Relaxed point defects in AsP3In4 (I-42m)

Each is one defect in a periodic cell, named by the atoms that it adds and removes. Nearby atoms may have rearranged, and its site needn't be the most stable one. Unless it was free, the lattice is the bulk crystal's, which may come from another functional.

As in place of one P atom (As7In24P17, charge -3, atomic moments summing to 0.6 μB), loosely relaxed in r2SCAN:
48
Lattice="-2.9781 8.9342 5.9548 -8.9342 2.9781 -5.9548 -2.9781 -8.9342 5.9548" pbc="T T T"
P -8.813 -0.254 -3.114
In -7.379 1.41 -1.736
In -10.513 4.527 -1.719
In -10.391 -1.461 -1.474
As -9.733 2.171 -1.184
P -8.94 -2.961 0.033
As -6.005 0.017 -0.044
P -3.027 3.001 -0.026
As -11.89 5.884 0.004
As -0.044 -0.045 0.071
As -11.847 0.108 0.099
As -6.134 5.781 0.095
In -4.624 1.652 1.449
In -10.416 -4.436 1.506
In -7.479 -1.494 1.536
In -10.002 1.93 1.478
In -7.848 4.018 1.506
In -10.248 7.305 1.453
In -1.462 -1.437 1.873
P -8.868 -5.947 2.893
P -11.92 -2.907 2.917
P -3.259 0.131 2.857
P -5.961 -2.957 2.997
P -8.907 0.035 2.976
P -11.892 2.977 3.009
P -8.841 5.924 3.033
P -2.999 5.93 3.012
P -5.959 8.913 2.998
P -5.957 3.05 3.066
In -10.379 -1.482 4.431
In -4.508 -7.431 4.479
In -7.463 -4.442 4.453
In -4.478 -1.433 4.481
In -7.329 1.422 4.454
In -13.381 1.47 4.452
In -10.461 4.55 4.453
In -7.376 7.393 4.525
In -4.498 4.521 4.56
P -11.875 -0.024 5.922
As -8.889 2.988 5.931
P -5.982 -0.049 6.037
P -5.88 6.036 6.105
In -4.512 -4.438 7.39
In -10.396 1.444 7.42
In -7.504 -1.57 7.462
In -4.506 1.431 7.531
In -7.404 4.517 7.489
P -5.966 2.986 8.977

P in place of one In atom (As6In23P19, charge +2), relaxed in r2SCAN:
48
Lattice="-2.9781 8.9342 5.9548 -8.9342 2.9781 -5.9548 -2.9781 -8.9342 5.9548" pbc="T T T"
P -8.933 -0.072 -2.941
In -10.365 4.377 -1.56
In -10.455 -1.57 -1.472
In -7.547 1.545 -1.54
P -3.055 2.978 -0.053
As -11.845 5.961 -0.064
As -6.017 -0.005 -0.049
P -8.941 2.984 0.008
P -8.911 8.885 -0.02
As -11.782 -5.841 0.144
As -5.978 5.949 0.054
P -9.107 -3.154 0.192
P -10.399 -4.442 1.511
In -10.395 1.521 1.515
In -4.495 1.51 1.491
In -10.375 7.45 1.519
In -7.514 -1.52 1.55
In -1.501 -1.535 1.602
In -7.519 4.428 1.566
P -9.116 -5.785 2.793
P -11.741 -3.149 2.791
P -3.003 0.01 2.95
P -5.942 -2.959 2.955
P -8.935 0.026 2.982
P -11.91 2.989 2.964
P -5.954 2.988 2.981
P -8.973 5.953 3.045
P -5.955 8.965 3.011
In -4.475 -7.352 4.45
In -7.46 -4.411 4.405
In -10.381 -1.493 4.419
In -4.51 -1.439 4.442
In -7.391 1.466 4.446
In -4.476 4.498 4.429
In -13.297 1.469 4.458
In -10.482 4.437 4.489
In -7.409 7.418 4.455
As -2.98 -2.962 5.945
P -5.886 6.001 5.94
P -5.951 0.007 5.955
As -8.881 3.01 5.965
In -4.515 -4.504 7.385
In -10.429 1.475 7.394
In -4.452 1.464 7.411
In -7.399 -1.437 7.48
In -7.356 4.548 7.464
P -5.924 2.965 8.893
P -5.916 -2.967 8.952

P in place of one In atom (As6In23P19, charge -2), loosely relaxed in r2SCAN:
48
Lattice="-2.9781 8.9342 5.9548 -8.9342 2.9781 -5.9548 -2.9781 -8.9342 5.9548" pbc="T T T"
P -8.979 -0.022 -2.987
In -7.438 1.521 -1.606
In -10.36 4.471 -1.632
In -10.418 -1.573 -1.503
P -8.931 2.984 -0.074
As -5.952 0.005 -0.027
P -8.971 8.92 -0.004
P -8.987 -2.979 0.132
As -11.672 -5.733 0.258
In -1.435 -1.472 1.363
In -7.473 -1.515 1.523
In -10.398 1.539 1.474
In -4.413 1.529 1.47
In -7.499 4.446 1.481
In -10.414 7.466 1.518
P -9.989 -3.993 1.941
P -8.867 -5.979 2.903
P -11.906 -2.884 2.882
P -2.963 -0.018 2.912
P -5.969 2.971 2.939
P -5.951 -2.99 2.974
P -8.946 0.027 2.955
P -11.956 2.92 2.978
P -8.991 5.912 2.996
P -3.02 5.967 2.963
P -5.936 8.871 2.964
In -7.422 -4.555 4.395
In -10.497 -1.443 4.394
In -4.479 -1.447 4.404
In -7.431 1.473 4.429
In -4.519 4.494 4.423
In -7.423 7.381 4.426
In -4.425 -7.581 4.542
In -10.566 4.47 4.486
In -13.517 1.507 4.553
P -5.924 -5.971 5.92
As -8.956 -2.992 5.887
As -3.001 -2.98 5.938
P -5.969 -0.011 5.926
As -2.977 2.952 5.916
As -8.977 2.95 5.958
P -5.978 5.923 5.954
In -7.438 -1.495 7.437
In -4.56 -4.487 7.461
In -10.466 1.371 7.49
In -4.5 1.441 7.463
In -7.429 4.459 7.476
P -5.992 2.921 8.941

P in place of one In atom (As6In23P19, charge -4), loosely relaxed in r2SCAN:
48
Lattice="-2.9781 8.9342 5.9548 -8.9342 2.9781 -5.9548 -2.9781 -8.9342 5.9548" pbc="T T T"
P -8.966 0.029 -3.001
In -7.398 1.472 -1.567
In -10.383 4.532 -1.577
In -10.047 -1.898 -1.43
As -11.773 -0.073 -0.156
P -8.905 2.998 -0.093
As -6.029 -0.117 0.047
As -11.733 -5.744 0.094
P -9.499 -3.594 0.787
In -7.732 -1.794 1.426
In -1.403 -1.424 1.381
In -10.402 1.532 1.432
In -4.436 1.498 1.44
In -7.473 4.497 1.432
In -10.364 7.555 1.519
P -10.146 -4.355 2.71
P -5.936 -2.977 2.928
P -11.998 -2.836 2.928
P -8.936 0.008 2.909
P -2.944 0.017 2.921
P -11.927 2.971 2.919
P -5.952 3 2.904
P -8.963 5.932 2.935
P -8.691 -6.098 3.037
In -4.428 -7.492 4.438
In -7.282 -4.552 4.428
In -4.428 -1.491 4.38
In -10.51 -1.416 4.368
In -7.455 1.502 4.375
In -13.467 1.552 4.448
In -4.495 4.527 4.396
In -7.446 7.43 4.37
In -10.887 4.823 4.522
As -8.901 -2.966 5.834
As -9 3.133 5.769
P -5.967 -0.007 5.86
P -11.922 0.068 5.909
P -5.95 5.997 5.914
P -5.862 -5.976 5.977
As -2.995 3.01 5.963
In -10.355 1.499 7.334
In -4.463 -4.375 7.417
In -7.454 -1.454 7.414
In -4.546 1.441 7.442
In -7.416 4.479 7.409
P -5.989 -2.922 8.867
P -8.93 0.012 8.856
P -5.964 2.988 8.903

P in place of one In atom (As6In23P19, charge -6), loosely relaxed in r2SCAN:
48
Lattice="-2.9781 8.9342 5.9548 -8.9342 2.9781 -5.9548 -2.9781 -8.9342 5.9548" pbc="T T T"
P -8.907 -0.065 -2.974
P -9.35 6.358 -2.58
In -7.072 1.538 -1.812
In -10.153 4.209 -1.558
In -10.278 -1.67 -1.534
P -8.896 -3.192 -0.084
P -3.084 2.964 -0.089
As -11.883 -0.136 0.003
P -8.785 2.754 0.001
As -11.822 5.823 -0.019
As -5.936 -0.149 0.071
As -11.699 -5.766 0.245
In -1.363 -1.553 1.418
In -7.36 4.401 1.372
In -7.528 -1.714 1.481
In -10.358 1.443 1.53
In -4.328 1.398 1.482
In -10.34 7.497 1.454
P -10.568 -3 2.124
P -10.103 -4.985 2.677
P -8.805 5.928 2.849
P -5.817 2.952 2.91
P -5.964 -3.095 2.988
P -2.895 -0.126 2.977
P -8.836 -0.024 2.998
P -11.879 2.93 2.983
P -5.995 8.922 2.994
In -7.683 -4.912 3.896
In -4.479 -1.572 4.435
In -7.349 1.527 4.397
In -10.295 4.504 4.37
In -4.392 4.451 4.442
In -7.343 7.342 4.465
In -4.484 -7.565 4.577
In -10.373 -1.368 4.599
In -13.406 1.536 4.589
As -8.774 -3.071 5.801
P -5.94 -0.034 5.929
As -8.968 2.851 5.957
P -5.894 5.85 5.971
P -11.822 0.191 6.111
In -4.718 -4.468 7.444
In -7.445 4.4 7.438
In -7.544 -1.433 7.455
In -4.489 1.429 7.49
In -10.754 1.807 7.995
P -6.017 -2.843 8.941
P -6.003 2.887 8.964

P in place of one In atom (As6In23P19, charge +1, atomic moments summing to 0.5 μB), loosely relaxed in r2SCAN:
48
Lattice="-2.9781 8.9342 5.9548 -8.9342 2.9781 -5.9548 -2.9781 -8.9342 5.9548" pbc="T T T"
P -8.93 -0.058 -2.939
In -7.484 1.535 -1.552
In -10.358 4.426 -1.574
In -10.448 -1.56 -1.472
As -6.009 -0.026 -0.023
P -8.924 2.989 -0.028
P -3.036 2.989 -0.034
As -11.865 5.957 -0.044
As -5.978 5.955 0.004
P -8.91 8.895 -0.009
As -11.764 -5.822 0.142
P -9.101 -3.134 0.151
In -7.529 -1.544 1.542
In -10.383 1.528 1.484
In -4.477 1.507 1.489
In -7.503 4.438 1.534
In -10.38 7.457 1.521
P -10.384 -4.421 1.552
In -1.476 -1.511 1.584
P -9.013 -5.906 2.806
P -11.847 -3.046 2.787
P -5.957 -2.974 2.963
P -8.944 0.021 2.971
P -2.991 0.013 2.955
P -11.902 2.985 2.956
P -5.95 2.993 2.971
P -8.962 5.946 3.031
P -5.919 8.934 3.029
In -7.468 -4.478 4.387
In -10.443 -1.491 4.388
In -4.506 -1.444 4.429
In -7.398 1.469 4.43
In -4.484 4.504 4.44
In -4.465 -7.361 4.472
In -13.303 1.486 4.473
In -10.484 4.449 4.49
In -7.407 7.408 4.461
As -2.998 -2.964 5.95
P -5.956 0.006 5.942
As -8.898 2.985 5.966
P -5.895 5.995 5.963
In -4.559 -4.464 7.438
In -10.403 1.425 7.45
In -4.47 1.459 7.424
In -7.41 -1.444 7.465
In -7.379 4.534 7.463
P -5.936 2.968 8.903
P -5.951 -2.927 8.97

P in place of one In atom (As6In23P19, charge -1, atomic moments summing to 0.5 μB), loosely relaxed in r2SCAN:
48
Lattice="-2.9781 8.9342 5.9548 -8.9342 2.9781 -5.9548 -2.9781 -8.9342 5.9548" pbc="T T T"
P -8.983 -0.052 -2.975
In -7.492 1.541 -1.611
In -10.371 4.434 -1.615
In -10.451 -1.58 -1.486
As -5.968 0.027 -0.062
P -8.944 2.981 -0.054
As -5.989 5.942 -0.034
P -8.959 8.916 -0.01
P -9.006 -3.041 0.137
As -11.738 -5.803 0.194
In -1.46 -1.492 1.412
In -7.47 -1.504 1.494
In -10.395 1.527 1.485
In -4.435 1.528 1.471
In -7.509 4.436 1.5
In -10.407 7.459 1.513
P -9.817 -3.845 2.105
P -8.947 -5.898 2.852
P -11.862 -2.971 2.853
P -2.984 -0.017 2.916
P -5.975 2.967 2.946
P -5.952 -2.981 2.953
P -8.945 0.013 2.954
P -11.948 2.93 2.973
P -8.998 5.912 3.007
P -3.006 5.957 2.972
P -5.953 8.893 2.974
In -7.434 -4.521 4.395
In -10.491 -1.459 4.398
In -4.492 -1.455 4.406
In -7.422 1.454 4.425
In -4.52 4.482 4.421
In -7.432 7.382 4.426
In -4.442 -7.542 4.52
In -13.479 1.496 4.524
In -10.533 4.431 4.484
P -5.953 -5.966 5.91
As -3.002 -2.975 5.946
P -5.964 -0.016 5.928
As -2.964 2.956 5.904
P -5.964 5.936 5.944
As -8.934 2.955 5.96
In -4.548 -4.494 7.446
In -7.435 -1.486 7.443
In -4.487 1.439 7.442
In -10.457 1.408 7.46
In -7.406 4.479 7.478
P -5.977 2.918 8.928

P in place of one In atom (As6In23P19, charge -3, atomic moments summing to 0.5 μB), loosely relaxed in r2SCAN:
48
Lattice="-2.9781 8.9342 5.9548 -8.9342 2.9781 -5.9548 -2.9781 -8.9342 5.9548" pbc="T T T"
P -8.965 0.011 -3.036
P -5.935 2.97 -2.953
P -8.965 5.973 -2.965
In -10.069 -1.897 -1.556
In -7.483 1.476 -1.552
In -10.425 4.442 -1.53
As -11.78 -0.125 -0.171
As -6.042 -0.104 -0.001
P -2.94 2.937 0.008
P -8.94 2.966 -0.04
As -11.704 -5.731 0.138
P -9.393 -3.441 0.608
In -1.418 -1.425 1.369
In -10.435 1.474 1.447
In -7.468 4.454 1.449
In -7.665 -1.728 1.462
In -4.465 1.475 1.461
In -10.356 7.538 1.49
P -9.929 -3.957 2.729
P -5.938 -3.007 2.926
P -8.947 -0.007 2.934
P -2.976 -0.015 2.923
P -11.938 2.952 2.906
P -5.96 2.97 2.925
P -8.936 5.946 2.907
In -7.33 -4.54 4.439
In -4.451 -1.521 4.396
In -10.468 -1.43 4.444
In -7.476 1.493 4.405
In -4.482 4.505 4.379
In -10.835 4.818 4.396
In -7.432 7.426 4.361
In -4.419 -7.483 4.467
In -13.444 1.553 4.477
As -9.031 3.136 5.775
As -8.886 -2.972 5.922
P -5.982 -0.03 5.865
P -11.904 0.068 5.925
P -5.93 5.994 5.886
As -2.994 2.993 5.951
In -4.431 -4.465 7.399
In -4.549 1.42 7.42
In -10.412 1.561 7.384
In -7.415 4.486 7.377
In -7.423 -1.458 7.476
P -5.922 -2.962 8.887
P -8.935 0.044 8.88
P -5.989 2.964 8.865

P in place of one In atom (As6In23P19, charge -5, atomic moments summing to 0.5 μB), loosely relaxed in r2SCAN:
48
Lattice="-2.9781 8.9342 5.9548 -8.9342 2.9781 -5.9548 -2.9781 -8.9342 5.9548" pbc="T T T"
P -8.921 -0.026 -3.009
P -9.243 6.161 -2.576
In -7.165 1.651 -1.894
In -10.264 -1.631 -1.531
In -10.419 4.263 -1.415
P -8.854 -3.143 -0.107
P -8.837 2.81 -0.055
As -11.88 -0.144 0.023
As -5.987 -0.043 -0.016
P -3.024 2.935 -0.027
As -11.931 5.899 0.044
As -11.715 -5.801 0.21
In -7.502 -1.659 1.448
In -1.405 -1.538 1.391
In -7.398 4.404 1.37
In -10.352 1.448 1.512
In -4.39 1.407 1.492
In -10.333 7.515 1.457
P -10.493 -3.106 2.048
P -9.715 -5.032 2.536
P -8.818 5.938 2.847
P -5.897 2.942 2.934
P -5.946 -3.067 2.957
P -2.951 -0.136 2.979
P -8.858 -0.029 2.989
P -11.87 2.921 2.982
P -5.952 8.919 2.97
In -7.558 -4.819 4.056
In -7.399 1.489 4.448
In -10.293 4.495 4.37
In -4.466 4.474 4.423
In -7.374 7.399 4.441
In -4.489 -1.592 4.459
In -4.467 -7.57 4.566
In -10.382 -1.416 4.565
In -13.396 1.507 4.582
As -8.778 -3.068 5.841
P -5.941 -0.047 5.945
As -8.998 2.86 6.004
P -5.947 5.886 5.952
P -11.808 0.15 6.074
In -7.429 4.4 7.44
In -4.615 -4.547 7.517
In -7.481 -1.473 7.482
In -4.518 1.408 7.534
In -10.757 1.757 7.976
P -5.971 -2.915 8.952
P -5.993 2.91 8.985

As in place of one In atom (As13In47P36, charge +2), relaxed in r2SCAN:
96
Lattice="-8.9342 -8.9342 -5.9548 8.9342 -8.9342 -5.9548 5.9561 -5.9561 11.9095" pbc="T T T"
As 0.07 -17.801 -11.833
As 1.505 -16.36 -10.399
P 0.104 -14.995 -9.03
In 1.523 -13.382 -7.466
As -2.948 -14.905 -5.989
P -0.004 -11.956 -5.99
P 5.986 -11.875 -5.956
As -2.954 -8.939 -5.955
As 2.961 -8.941 -5.959
As 2.989 -14.882 -5.915
In 4.474 -19.309 -4.458
In -1.48 -13.364 -4.451
In -4.506 -10.454 -4.509
In 1.452 -10.484 -4.463
In 1.444 -16.402 -4.414
In 4.529 -13.339 -4.422
In 7.406 -10.462 -4.369
In -1.431 -7.415 -4.439
In 4.461 -7.423 -4.439
P -6.063 -8.829 -3.078
P 2.97 -17.868 -2.968
P -0.028 -14.879 -2.975
P 5.958 -14.895 -2.972
P -3.018 -11.89 -2.987
P 2.967 -11.921 -2.979
P 8.929 -11.944 -2.972
P -0.001 -8.962 -2.989
P 5.924 -8.94 -2.973
P -2.956 -5.955 -2.976
P 2.96 -5.964 -2.967
In 4.428 -22.243 -1.517
In 4.416 -16.329 -1.517
In 1.507 -13.437 -1.513
In 7.459 -13.449 -1.481
In -1.532 -10.395 -1.523
In 4.409 -10.411 -1.496
In 10.324 -10.387 -1.519
In 1.513 -7.504 -1.514
In 7.482 -7.545 -1.523
In -4.448 -7.408 -1.517
In 4.44 -4.464 -1.525
In -1.507 -4.438 -1.485
As 5.957 -17.839 0.005
P 2.967 -14.885 0.006
P 8.955 -14.889 0.006
As -5.959 -11.882 -0.044
As -0.017 -11.916 -0.005
As 5.933 -11.92 0.017
P -3.02 -8.936 -0.041
P 2.964 -8.95 0.011
P 8.931 -8.936 0.025
As -0.011 -5.994 0.007
P 2.97 -3.01 -0.003
In 4.439 -19.395 1.445
In 1.542 -16.381 1.495
In 7.477 -16.314 1.52
In -1.533 -13.452 1.483
In 4.402 -13.431 1.536
In 10.404 -13.408 1.509
In 1.498 -10.403 1.519
In 7.458 -10.41 1.527
In -1.552 -7.503 1.514
In 4.448 -7.496 1.492
In 1.512 -4.476 1.511
P -2.985 -11.915 2.949
P 3.005 -17.911 2.977
P 8.931 -17.845 2.982
P 0.004 -14.906 2.952
P 5.946 -14.878 2.986
P 11.936 -14.877 2.993
P 2.928 -11.917 3.019
P 8.934 -11.916 2.981
P -0.028 -8.973 3.004
P 5.945 -8.944 2.983
P 2.985 -5.979 2.966
In -1.4 -16.42 4.434
In 4.513 -16.428 4.425
In 7.407 -13.359 4.449
In 4.487 -10.462 4.447
In 10.431 -10.447 4.442
In 1.445 -7.423 4.43
In 7.399 -7.419 4.442
In 4.485 -4.507 4.428
In 10.46 -16.385 4.451
In 1.441 -13.436 4.456
In -1.528 -10.467 4.454
P 5.924 -5.975 5.95
P 5.954 -11.896 5.965
P 11.884 -11.923 5.96
As 2.932 -8.97 5.955
As 8.918 -8.935 5.961
P -0.107 -12.017 6.075
In 1.448 -10.459 7.531
In 7.408 -10.441 7.487
In 4.471 -7.433 7.466
P 5.944 -8.908 8.966
